Relaxed surfaces of CoGa3Na4O8 (R-3m)

Miller indices refer to the conventional cell with roughly a = 6.1 Å, c = 14.9 Å. A slab's termination, or an adsorbate's site, needn't be the most stable one. Unless it was free, the lattice is the bulk crystal's, which may come from another functional.

A (01-12) slab (3 Co, 9 Ga, 12 Na and 24 O atoms), relaxed in r2SCAN+rVV10 with the first 16 atoms held:
48
Lattice="6.0225 0 0 0 6.0395 0 0 0 25.7663" pbc="T T F"
O 4.511 1.308 11.675
O 4.511 4.731 11.675
Ga 2.977 0 11.797
Co 5.988 0 11.797
Na 2.977 3.02 11.797
Na 5.988 3.02 11.797
O 1.443 1.308 11.92
O 1.443 4.731 11.92
O 0.131 0 13.767
O 2.802 0 13.811
Ga 1.463 1.51 13.929
Na 4.474 1.51 13.929
Ga 1.463 4.53 13.929
Na 4.474 4.53 13.929
O 0.125 3.02 14.048
O 2.795 3.02 14.092
Na 0.025 0 7.258
Na 2.964 0 7.282
O 1.512 1.785 7.426
O 1.512 4.255 7.426
O 4.479 1.726 7.647
O 4.479 4.313 7.647
Ga 0.022 3.02 7.683
Co 2.947 3.02 7.666
O 3.162 3.02 9.517
Ga 4.503 1.474 9.648
O 5.819 3.02 9.607
Ga 4.503 4.565 9.648
Na 1.482 1.475 9.662
Na 1.482 4.565 9.662
O 3.162 0 9.756
O 5.831 0 9.822
O 1.484 1.719 15.971
O 1.484 4.321 15.971
Na 2.926 0 16.078
Na 6.007 0 16.051
O 4.44 1.725 16.138
Co 2.951 3.02 16.06
Ga 6.001 3.02 16.079
O 4.44 4.315 16.138
O 3.128 3.02 18.041
Ga 4.444 1.466 18.061
Ga 4.444 4.574 18.061
O 5.742 3.02 18.161
O 5.72 0 18.289
O 3.189 0 18.359
Na 1.443 1.485 18.452
Na 1.443 4.555 18.452

A (11-20) slab (4 Co, 12 Ga, 16 Na and 32 O atoms), relaxed in r2SCAN+rVV10 with the first 24 atoms held:
64
Lattice="6.0225 0 0 -0.034 8.5291 0 0 0 26.899" pbc="T T F"
Co 0 0 11.94
Ga 3.011 0 11.94
O 0.165 1.97 11.94
O 2.836 2.014 11.94
Na -0.017 4.265 11.94
Na 2.994 4.265 11.94
O 3.153 6.515 11.94
O 5.823 6.559 11.94
O 1.477 0.123 13.248
O 4.511 8.406 13.248
Ga 1.497 2.132 13.45
Na 4.508 2.132 13.45
Na 1.48 6.397 13.45
Ga 4.491 6.397 13.45
O 1.517 4.142 13.651
O 4.471 4.387 13.651
Na 0 0 14.959
Na 3.011 0 14.959
O 0.159 2.251 14.959
O 2.829 2.295 14.959
Ga -0.017 4.265 14.959
Co 2.994 4.265 14.959
O 3.16 6.235 14.959
O 5.83 6.278 14.959
Na 1.171 5.884 6.92
O 1.577 3.754 7.256
O 4.515 4 7.489
O 2.851 6.761 8.024
Ga 0.091 3.327 8.232
Ga 4.298 5.701 8.162
Na 4.313 0.282 8.443
Na 1.318 8.489 8.402
Co 2.731 3.79 8.645
O 5.699 6.733 8.701
O 0.013 1.681 8.929
O 2.84 2.021 9.028
O 1.275 3.907 9.829
O 4.122 4.82 9.972
Na 1.541 6.273 10.097
Ga 1.436 1.914 10.357
Na 4.5 2.2 10.452
Ga 4.58 6.58 10.555
O 1.437 8.526 10.69
O 4.491 8.458 10.681
O 1.497 4.193 16.218
O 4.465 4.262 16.209
Ga 1.585 2.316 16.344
Na 1.472 6.464 16.447
Ga 4.43 6.178 16.542
Na 4.569 2.008 16.802
O 1.127 0.555 16.927
O 4.269 8.172 17.07
O 5.834 6.285 17.871
O 3.007 5.945 17.97
O 2.704 2.469 18.198
Co 5.726 8.055 18.254
Na 4.346 4.224 18.497
Na 1.285 4.546 18.456
Ga 1.304 1.437 18.737
Ga 3.086 7.591 18.668
O 5.879 2.496 18.875
O 1.487 8.264 19.41
O 4.571 8.019 19.643
Na 4.199 1.62 19.979

A (11-26) slab (6 Co, 18 Ga, 24 Na and 48 O atoms), relaxed in r2SCAN+rVV10 with the first 34 atoms held:
96
Lattice="8.5292 0 0 4.2526 9.5466 0 0 0 25.6209" pbc="T T F"
O 10.731 6.718 10.591
O 6.512 3.745 11.22
O 8.598 8.755 11.294
Na 4.217 3.799 11.384
Co 8.481 3.799 11.384
Na 6.343 8.573 11.384
Ga 10.607 8.573 11.384
O 1.921 3.854 11.549
O 4.088 8.39 11.475
O 6.231 0.881 12.178
Ga 4.217 0.934 12.337
Na 8.481 0.934 12.337
Na 6.343 5.707 12.337
Ga 10.607 5.707 12.337
O 4.088 5.907 12.3
O 8.598 5.507 12.374
O 2.202 0.987 12.496
O 10.764 7.56 13.125
O 8.598 3.024 13.199
Ga 2.078 2.841 13.289
Na 6.343 2.841 13.289
Co 4.205 7.615 13.289
Na 8.469 7.615 13.289
O 4.088 2.659 13.38
O 6.174 7.669 13.454
O 10.483 4.696 14.083
O 4.088 0.176 14.205
Na 4.205 4.749 14.242
Ga 8.469 4.749 14.242
Ga 6.331 9.522 14.242
Na 10.595 9.522 14.242
O 4.321 9.322 14.279
O 6.455 4.802 14.401
O 2.235 1.829 15.03
Na 6.265 1.027 7.342
O 2.622 5.811 7.302
Na 8.61 5.85 7.316
O 8.719 1.164 7.539
O 3.914 0.859 7.681
Ga 2.069 1.113 7.829
O 6.254 5.834 7.782
Co 4.254 5.9 7.799
Na 4.18 2.976 8.312
Na 10.589 7.693 8.389
O 1.875 2.853 8.454
O 8.316 7.823 8.544
O 6.512 2.89 8.624
O 4.448 7.49 8.648
Ga 8.502 2.745 8.67
Ga 6.468 7.522 8.706
Na 10.619 4.809 9.347
O 6.476 9.421 9.32
Ga 6.418 4.725 9.425
O 4.392 4.965 9.397
Co 8.43 9.536 9.428
Na 12.697 9.508 9.436
O 8.377 4.561 9.529
O 6.168 0.058 9.568
Ga 6.301 1.879 10.407
O 6.245 6.578 10.366
Na 8.515 6.643 10.445
O 4.332 1.724 10.453
Na 2.101 1.908 10.489
O 8.334 2.065 10.461
Ga 4.229 6.681 10.502
Co 4.219 1.875 15.142
Na 10.622 6.659 15.128
O 4.299 6.854 15.103
Na 8.502 1.904 15.159
Ga 6.246 6.666 15.227
O 6.189 1.987 15.286
O 8.313 6.483 15.257
O 4.379 3.589 16.141
O 8.331 3.998 16.145
O 6.168 8.497 16.101
Ga 6.361 3.852 16.168
Na 8.393 8.549 16.213
Na 2.08 3.731 16.287
Ga 4.193 8.576 16.28
O 10.651 8.676 16.343
O 4.408 1.012 16.895
Ga 6.411 1.016 16.919
O 6.462 5.667 16.948
Co 8.459 5.779 16.966
O 8.28 0.816 17.09
O 10.304 5.703 17.111
Na 2.078 0.905 17.266
Na 4.095 5.523 17.306
Ga 4.285 2.625 17.845
Ga 10.534 7.41 17.797
O 6.186 2.707 17.959
O 3.85 7.6 17.997
O 8.655 7.285 18.087
Na 8.65 2.798 18.331
Na 6.3 7.425 18.332
O 2.628 2.803 18.42

A (12-32) slab (6 Co, 18 Ga, 24 Na and 48 O atoms), relaxed in r2SCAN+rVV10 with the first 34 atoms held:
96
Lattice="8.5292 0 0 -4.2285 9.5251 0 0 0 25.704" pbc="T T F"
O 4.393 0.912 10.657
O 0.141 3.896 11.229
Ga 2.15 3.805 11.411
Na 6.415 3.805 11.411
O -1.978 8.409 11.358
Ga 0.036 8.568 11.411
Na 4.301 8.568 11.411
O 2.05 8.727 11.464
O 4.16 3.715 11.594
O -0.093 6.699 12.166
O 6.246 1.734 12.311
Na 0.012 1.899 12.366
Co 4.277 1.899 12.366
O 2.307 2.063 12.421
Ga -2.102 6.661 12.366
Na 2.162 6.661 12.366
O 4.417 6.624 12.566
O 4.393 0.082 13.138
O 2.274 4.596 13.267
Na 0.024 4.754 13.32
Ga 4.289 4.754 13.32
Na -2.09 9.517 13.32
Ga 2.174 9.517 13.32
O 6.303 4.913 13.374
O 4.184 9.426 13.503
O 4.16 2.885 14.075
O -2.259 7.446 14.22
Ga 2.15 2.848 14.275
Na 6.415 2.848 14.275
Na 0.036 7.61 14.275
Co 4.301 7.61 14.275
O 2.331 7.775 14.33
O 0.141 2.81 14.475
O 4.417 5.794 15.047
O 4.849 1.803 7.227
Na 2.273 1.769 7.319
Na -0.046 6.516 7.313
O 2.371 6.405 7.509
O -2.454 6.69 7.613
Ga 6.516 1.687 7.794
O -0.096 1.756 7.777
Ga 4.242 6.495 7.834
Na 6.348 4.657 8.419
Na 0.043 9.456 8.362
O -2.311 9.39 8.548
O 4.056 4.794 8.555
Co 0.063 0.057 8.733
O 6.65 0.072 8.741
O 0.142 4.764 8.721
Ga 2.149 4.87 8.688
Na 4.288 2.793 9.339
O 4.392 7.754 9.341
O 2.015 3.027 9.445
Ga -2.107 7.625 9.381
O 6.585 2.698 9.473
Ga 0.045 2.916 9.451
Na 2.118 7.601 9.46
O -0.118 7.507 9.601
O -0.094 1.022 10.305
Co -0.007 5.727 10.449
Ga 6.383 0.937 10.515
Na 2.175 0.965 10.455
O 1.964 5.569 10.47
Na 4.32 5.717 10.544
O -1.944 5.874 10.491
O 6.517 0.791 15.171
Ga -0.056 0.925 15.241
Na 4.291 0.94 15.175
O 1.988 1.085 15.212
Ga -2.107 5.721 15.169
Na 2.2 5.686 15.221
O -0.073 5.578 15.345
O 4.165 8.588 16.04
O 1.983 3.619 16.211
Co 0.036 3.77 16.182
O 6.622 3.971 16.178
Na -2.14 8.567 16.243
Na 4.293 3.824 16.33
Ga 2.192 8.544 16.301
O 0.118 8.494 16.425
Ga 2.092 1.803 16.995
O 0.102 1.995 16.966
Ga 0.132 6.537 16.996
O -1.847 6.582 17.034
O 4.042 1.827 17.216
O 1.98 6.754 17.163
Na 6.331 2.026 17.295
Na 4.309 6.684 17.311
Co 4.225 0.171 17.816
O -0.096 4.766 17.925
Ga -2 4.91 17.889
O 1.841 9.487 17.954
O 2.328 0.303 18.103
Na -0.041 0.184 18.373
O 4.851 4.746 18.412
Na 2.326 4.777 18.362
